Relaxed point defects in Zn3BeS4 (P-43m)

Each is one defect in a periodic cell, named by the atoms that it adds and removes. Nearby atoms may have rearranged, and its site needn't be the most stable one. Unless it was free, the lattice is the bulk crystal's, which may come from another functional.

P in place of one S atom (Be8PS31Zn24, charge +1, atomic moments summing to 1.3 μB), relaxed in r2SCAN+rVV10:
64
Lattice="10.4832 0 0 0 10.4832 0 0 0 10.4832" pbc="T T T"
Be 5.245 0.009 0.005
Zn 7.873 2.618 0.001
Be 5.241 5.249 -0.001
Be 10.468 5.245 0.021
P 1.179 1.223 1.223
S 6.481 1.241 1.238
S 9.246 4.003 1.248
S 1.237 6.476 1.236
S 6.474 6.478 1.248
S 9.25 9.241 1.226
S 4 9.251 1.226
S 4.006 4.017 1.262
Zn 7.873 0.003 2.613
Zn 0.054 2.637 2.635
Zn 5.263 2.629 2.628
Zn 2.605 5.246 2.636
Zn 7.867 5.242 2.635
Zn 5.245 7.866 2.628
Zn 10.482 7.853 2.61
Zn 2.666 10.476 2.641
S 9.246 1.25 4
S 4.005 1.263 4.015
S 1.221 4.044 4.041
S 6.476 4.021 4.019
S 4.002 6.488 4.006
S 9.243 6.495 4.012
S 1.223 9.27 3.991
S 6.474 9.264 4.005
Be 5.241 0.002 5.246
Be 10.468 0.023 5.242
Zn 2.604 2.639 5.244
Zn 7.867 2.637 5.24
Be 5.233 5.248 5.246
Zn 2.633 7.873 5.235
Zn 7.848 7.868 5.238
Be 10.467 5.262 5.259
S 1.236 1.239 6.473
S 6.474 1.25 6.475
S 4.002 4.009 6.485
S 9.243 4.015 6.491
S 1.252 6.476 6.474
S 6.473 6.481 6.478
S 4.009 9.253 6.475
S 9.244 9.251 6.473
Zn 10.481 2.613 7.849
Zn 10.476 7.833 7.832
Zn 2.614 10.478 7.849
Zn 7.847 10.474 7.843
Zn 5.245 2.631 7.862
Zn 2.632 5.237 7.871
Zn 7.847 5.24 7.864
Zn 5.242 7.859 7.856
S 3.998 1.23 9.249
S 9.248 1.23 9.236
S 9.243 6.474 9.248
S 1.24 9.204 9.201
S 1.222 3.994 9.267
S 6.473 4.008 9.261
S 4.009 6.478 9.251
S 6.475 9.253 9.251
Be 10.476 10.402 10.397
Zn 2.666 2.646 10.474
Zn 7.848 7.845 10.472
Zn 2.614 7.853 10.477

P in place of one S atom (Be8PS31Zn24, charge +3), loosely relaxed in r2SCAN+rVV10:
64
Lattice="10.4832 0 0 0 10.4832 0 0 0 10.4832" pbc="T T T"
Be 9.992 0.027 0.043
Zn 7.773 2.664 -0.001
Be 0.042 5.236 0.007
Zn 2.73 7.834 0.129
P 1.379 0.778 0.772
S 3.99 4.007 1.235
S 9.253 3.995 1.196
S 6.464 6.439 1.235
S 1.226 6.508 1.226
S 6.461 1.268 1.266
S 4.141 9.233 1.255
S 9.071 9.181 1.289
Zn 5.241 2.648 2.644
Zn 7.861 5.243 2.618
Zn 2.625 5.266 2.599
Zn 10.437 7.858 2.604
Zn 2.773 10.413 2.641
Zn 7.772 -0.001 2.661
Zn 5.318 7.825 2.666
Zn 10.244 2.84 2.84
S 1.223 9.282 3.929
S 3.993 1.243 4.011
S 9.252 1.198 3.992
S 1.277 4.01 4.01
S 6.486 4.01 4.007
S 4.012 6.472 3.997
S 9.257 6.467 4.011
S 6.454 9.245 4.067
Be 0.04 0.009 5.237
Zn 7.863 2.623 5.241
Be 0.012 5.23 5.231
Be 5.245 5.239 5.238
Zn 2.645 7.884 5.18
Zn 7.867 7.853 5.232
Zn 2.625 2.602 5.27
Be 5.228 10.478 5.271
S 6.47 1.24 6.44
S 1.297 6.448 6.448
S 1.227 1.225 6.509
S 4.011 4.001 6.47
S 9.26 4.01 6.469
S 6.485 6.472 6.47
S 3.961 9.238 6.494
S 9.267 9.27 6.481
Zn 10.235 7.592 7.587
Zn 2.73 0.126 7.836
Zn 5.32 2.673 7.821
Zn 5.243 7.831 7.831
Zn 7.79 10.461 7.822
Zn 10.439 2.602 7.862
Zn 2.646 5.178 7.889
Zn 7.87 5.234 7.85
S 4.147 1.259 9.222
S 9.081 1.289 9.194
S 6.457 4.072 9.244
S 3.96 6.499 9.236
S 6.454 9.219 9.212
S 1.225 3.931 9.28
S 9.27 6.483 9.265
S 1.363 9.774 9.769
Zn 2.766 2.62 10.42
Be 5.325 0.004 10.479
Be 5.222 5.267 10.479
Zn 7.783 7.817 10.453

P in place of one S atom (Be8PS31Zn24, charge +2, atomic moments summing to 0.6 μB), relaxed in r2SCAN+rVV10:
64
Lattice="10.4832 0 0 0 10.4832 0 0 0 10.4832" pbc="T T T"
Be 10.001 0.037 0.037
Be 0.054 5.237 0
Zn 2.714 7.859 0.09
P 1.37 0.776 0.774
S 3.988 3.992 1.229
S 9.264 3.992 1.195
S 6.463 6.431 1.232
S 1.241 6.506 1.221
S 6.47 1.261 1.26
S 4.143 9.216 1.253
S 9.085 9.182 1.288
Zn 5.24 2.642 2.641
Zn 7.865 5.237 2.611
Zn 2.633 5.257 2.593
Zn 10.462 7.86 2.605
Zn 2.736 10.414 2.598
Zn 5.315 7.822 2.663
Zn 7.775 10.481 2.66
Zn 10.249 2.838 2.837
S 1.237 9.27 3.948
S 3.988 1.231 3.991
S 9.263 1.196 3.99
S 1.275 4.009 4.008
S 6.491 4.009 4.007
S 4.014 6.466 3.994
S 9.261 6.467 4.003
S 6.458 9.243 4.065
Be 0.054 0.002 5.236
Zn 7.865 2.614 5.235
Be 0.014 5.232 5.23
Be 5.246 5.24 5.238
Zn 7.868 7.85 5.232
Zn 2.642 7.88 5.182
Zn 2.633 2.595 5.256
Be 5.205 10.478 5.256
S 6.464 1.234 6.429
S 1.295 6.448 6.445
S 1.241 1.222 6.505
S 4.014 3.997 6.464
S 9.261 4.004 6.466
S 6.491 6.469 6.468
S 3.967 9.231 6.494
S 9.271 9.271 6.48
Zn 10.242 7.596 7.594
Zn 5.316 2.666 7.819
Zn 7.869 5.233 7.849
Zn 5.243 7.832 7.832
Zn 7.785 10.461 7.815
Zn 2.714 0.09 7.859
Zn 10.463 2.606 7.859
Zn 2.642 5.184 7.879
S 4.144 1.255 9.213
S 9.086 1.289 9.182
S 6.458 4.067 9.242
S 3.966 6.496 9.231
S 6.466 9.219 9.217
S 1.237 3.949 9.268
S 9.273 6.482 9.269
S 1.365 9.742 9.74
Zn 2.736 2.597 10.413
Be 5.316 0 10.48
Zn 7.775 2.661 10.48
Be 5.204 5.257 10.477
Zn 7.784 7.815 10.459

P in place of one S atom (Be16PS63Zn48, charge -1), relaxed in r2SCAN+rVV10:
128
Lattice="10.4832 10.4832 0 10.4832 0 -10.4832 0 10.4832 -10.4832" pbc="T T T"
Be 10.486 10.488 -20.955
Be 15.727 15.726 -20.952
Zn 13.061 13.061 -20.92
P 11.703 11.704 -19.751
S 14.499 14.499 -19.743
S 16.963 16.963 -19.725
S 19.708 19.709 -19.729
Zn 13.057 10.539 -18.388
Zn 10.538 13.059 -18.39
Zn 10.49 7.887 -18.338
Zn 7.888 10.492 -18.337
Zn 15.697 13.1 -18.348
Zn 13.102 15.7 -18.349
Zn 18.344 15.729 -18.337
Zn 15.729 18.344 -18.338
S 16.955 14.49 -16.96
S 14.491 16.956 -16.959
S 19.734 16.96 -16.955
S 16.96 19.735 -16.957
S 11.722 9.243 -16.938
S 9.246 11.721 -16.936
S 14.503 11.703 -16.946
S 11.705 14.503 -16.949
Zn 13.101 13.101 -15.757
Be 10.48 5.245 -15.712
Zn 7.864 7.865 -15.729
Zn 13.1 7.867 -15.73
Be 5.246 10.48 -15.713
Be 10.482 10.48 -15.721
Be 15.726 10.49 -15.717
Zn 7.869 13.1 -15.732
Zn 18.344 13.112 -15.727
Be 10.492 15.724 -15.718
Be 15.725 15.724 -15.718
Zn 13.112 18.345 -15.727
S 11.721 6.481 -14.487
S 9.243 9.244 -14.48
S 14.492 9.247 -14.484
S 6.48 11.723 -14.488
S 11.723 11.722 -14.485
S 16.962 11.726 -14.488
S 9.248 14.492 -14.484
S 14.486 14.486 -14.49
S 19.73 14.488 -14.483
S 11.725 16.962 -14.489
S 16.962 16.964 -14.486
S 14.487 19.731 -14.484
Zn 10.492 2.628 -13.076
Zn 7.865 5.245 -13.1
Zn 13.101 5.245 -13.099
Zn 5.242 7.866 -13.1
Zn 10.483 7.861 -13.104
Zn 15.727 7.865 -13.101
Zn 2.628 10.494 -13.076
Zn 7.86 10.486 -13.104
Zn 13.108 10.489 -13.106
Zn 18.343 10.494 -13.107
Zn 5.242 13.1 -13.099
Zn 10.489 13.106 -13.107
Zn 15.729 13.112 -13.105
Zn 7.866 15.726 -13.101
Zn 13.112 15.73 -13.105
Zn 10.493 18.342 -13.107
S 11.726 4.032 -11.725
S 9.25 6.48 -11.716
S 14.499 6.479 -11.715
S 6.481 9.249 -11.718
S 11.72 9.252 -11.716
S 16.958 9.251 -11.716
S 4.031 11.724 -11.722
S 9.253 11.72 -11.714
S 14.496 11.72 -11.714
S 19.715 11.715 -11.735
S 6.479 14.497 -11.716
S 11.721 14.495 -11.715
S 16.961 14.493 -11.715
S 9.253 16.956 -11.715
S 14.493 16.96 -11.714
S 11.716 19.715 -11.737
Zn 7.889 2.629 -10.48
Be 5.247 5.246 -10.479
Be 10.483 5.236 -10.478
Zn 2.628 7.888 -10.481
Zn 7.862 7.862 -10.488
Zn 13.107 7.859 -10.485
Be 5.237 10.481 -10.477
Be 10.484 10.484 -10.475
Be 15.732 10.487 -10.472
Zn 7.859 13.107 -10.484
Zn 13.11 13.11 -10.487
Be 10.489 15.731 -10.471
Zn 7.86 18.342 -10.481
S 9.24 4.026 -9.238
S 6.48 6.481 -9.245
S 11.724 6.483 -9.244
S 4.022 9.241 -9.239
S 9.247 9.248 -9.241
S 14.49 9.248 -9.241
S 6.481 11.724 -9.244
S 11.724 11.724 -9.244
S 16.969 11.725 -9.243
S 9.247 14.491 -9.241
S 14.491 14.491 -9.243
S 11.724 16.969 -9.241
Zn 5.251 2.622 -7.861
Zn 7.868 5.244 -7.867
Zn 2.621 5.25 -7.86
Zn 5.24 7.869 -7.868
Zn 10.489 7.859 -7.859
Zn 7.859 10.491 -7.859
Zn 13.11 10.487 -7.857
Zn 10.486 13.109 -7.857
S 6.478 4.013 -6.473
S 4.013 6.476 -6.472
S 9.254 6.478 -6.47
S 6.478 9.252 -6.472
S 11.722 9.253 -6.472
S 9.253 11.721 -6.471
S 14.496 11.719 -6.47
S 11.718 14.495 -6.471
Zn 2.622 2.622 -5.237
Be 5.242 5.241 -5.236
Zn 7.866 7.866 -5.249
Be 10.488 10.488 -5.228
S 4.008 4.009 -4.003
S 6.481 6.48 -4.005
S 9.247 9.247 -4.006
S 11.724 11.725 -3.998

P in place of one S atom (Be16PS63Zn48, atomic moments summing to 0.6 μB), relaxed in r2SCAN+rVV10:
128
Lattice="10.4832 10.4832 0 10.4832 0 -10.4832 0 10.4832 -10.4832" pbc="T T T"
Be 15.733 15.728 -20.951
P 11.662 11.672 -19.725
S 14.516 14.5 -19.687
S 16.967 16.959 -19.721
S 19.708 19.708 -19.739
Zn 13.095 15.735 -18.322
S 11.742 9.28 -16.996
S 9.254 11.739 -16.973
S 14.516 11.717 -16.954
S 16.986 14.499 -16.95
S 14.503 16.963 -16.953
S 19.755 16.965 -16.96
S 16.964 19.738 -16.958
S 11.702 14.51 -16.946
Zn 7.875 7.866 -15.74
Be 5.241 10.48 -15.716
Be 10.493 10.502 -15.744
Be 15.731 10.486 -15.717
Zn 13.104 13.108 -15.749
Be 10.478 15.727 -15.714
Be 15.738 15.727 -15.717
S 11.737 6.477 -14.483
S 14.485 9.247 -14.492
S 9.264 9.253 -14.506
S 6.476 11.719 -14.48
S 11.725 11.728 -14.497
S 16.962 11.724 -14.496
S 9.235 14.488 -14.485
S 14.493 14.488 -14.5
S 19.75 14.486 -14.481
S 11.721 16.957 -14.495
S 16.981 16.964 -14.493
S 14.493 19.725 -14.482
Zn 7.872 5.24 -13.104
Zn 13.097 5.225 -13.084
Zn 5.257 7.857 -13.106
Zn 10.491 7.87 -13.113
Zn 15.7 7.853 -13.105
Zn 7.882 10.486 -13.116
Zn 13.101 10.492 -13.111
Zn 5.227 13.095 -13.095
Zn 10.485 13.109 -13.113
Zn 15.72 13.106 -13.111
Zn 13.11 15.726 -13.113
S 11.717 3.968 -11.673
S 9.267 6.477 -11.726
S 14.482 6.459 -11.706
S 6.497 9.249 -11.728
S 16.938 9.238 -11.723
S 11.719 9.253 -11.719
S 3.999 11.692 -11.696
S 9.26 11.717 -11.722
S 14.49 11.716 -11.722
S 19.702 11.703 -11.746
S 6.462 14.48 -11.709
S 11.718 14.494 -11.723
S 16.956 14.495 -11.727
S 9.235 16.944 -11.724
S 14.497 16.958 -11.729
S 11.703 19.702 -11.745
Be 5.241 5.243 -10.484
Be 10.474 5.241 -10.46
Zn 7.874 7.856 -10.492
Zn 13.097 7.861 -10.485
Be 5.266 10.463 -10.474
Be 10.488 10.483 -10.477
Be 15.72 10.481 -10.479
Zn 7.872 13.101 -10.493
Zn 13.104 13.106 -10.496
Zn 18.349 13.105 -10.495
Be 10.482 15.725 -10.483
Zn 13.106 18.351 -10.499
Zn 2.691 13.121 -10.442
S 6.479 6.481 -9.255
S 4.043 9.215 -9.259
S 16.958 11.721 -9.252
S 9.25 14.485 -9.25
S 14.485 14.49 -9.253
S 11.722 16.965 -9.257
S 9.213 4.036 -9.248
S 11.722 6.478 -9.24
S 9.252 9.241 -9.246
S 14.484 9.241 -9.246
S 6.495 11.716 -9.248
S 11.724 11.721 -9.247
Zn 7.869 0.011 -7.868
Zn 10.509 2.653 -7.917
Zn 7.84 5.254 -7.852
Zn 5.251 7.846 -7.853
Zn 0.012 7.876 -7.873
Zn 10.478 7.857 -7.855
Zn 15.726 7.867 -7.859
Zn 2.683 10.534 -7.937
Zn 7.871 10.477 -7.86
Zn 13.103 10.481 -7.862
Zn 10.484 13.103 -7.864
Zn 15.717 13.102 -7.869
Zn 7.883 15.734 -7.861
Zn 13.102 15.731 -7.872
Zn 5.279 13.097 -7.839
S 6.456 4.007 -6.469
S 4.001 6.471 -6.471
S 9.241 6.477 -6.47
S 6.476 9.249 -6.474
S 11.718 9.246 -6.474
S 9.256 11.714 -6.477
S 14.491 11.711 -6.475
S 11.72 14.49 -6.48
Zn 7.854 2.625 -5.251
Zn 2.62 7.876 -5.26
Zn 13.097 13.094 -5.253
Be 0.013 5.242 -5.233
Be 5.226 5.235 -5.226
Zn 7.85 7.857 -5.245
Zn 13.108 7.861 -5.245
Be 10.48 10.475 -5.235
Zn 7.882 13.103 -5.237
S 3.988 3.99 -3.992
S 6.462 6.474 -4.001
S 9.237 9.238 -4.012
S 11.72 11.712 -4.006
Zn 7.843 5.234 -2.622
Zn 10.467 7.84 -2.638
Zn 7.838 10.47 -2.636
Zn 13.09 10.466 -2.622
Zn 10.481 13.084 -2.613
Zn 7.846 7.852 -0.02
Be 10.453 10.455 -0.033
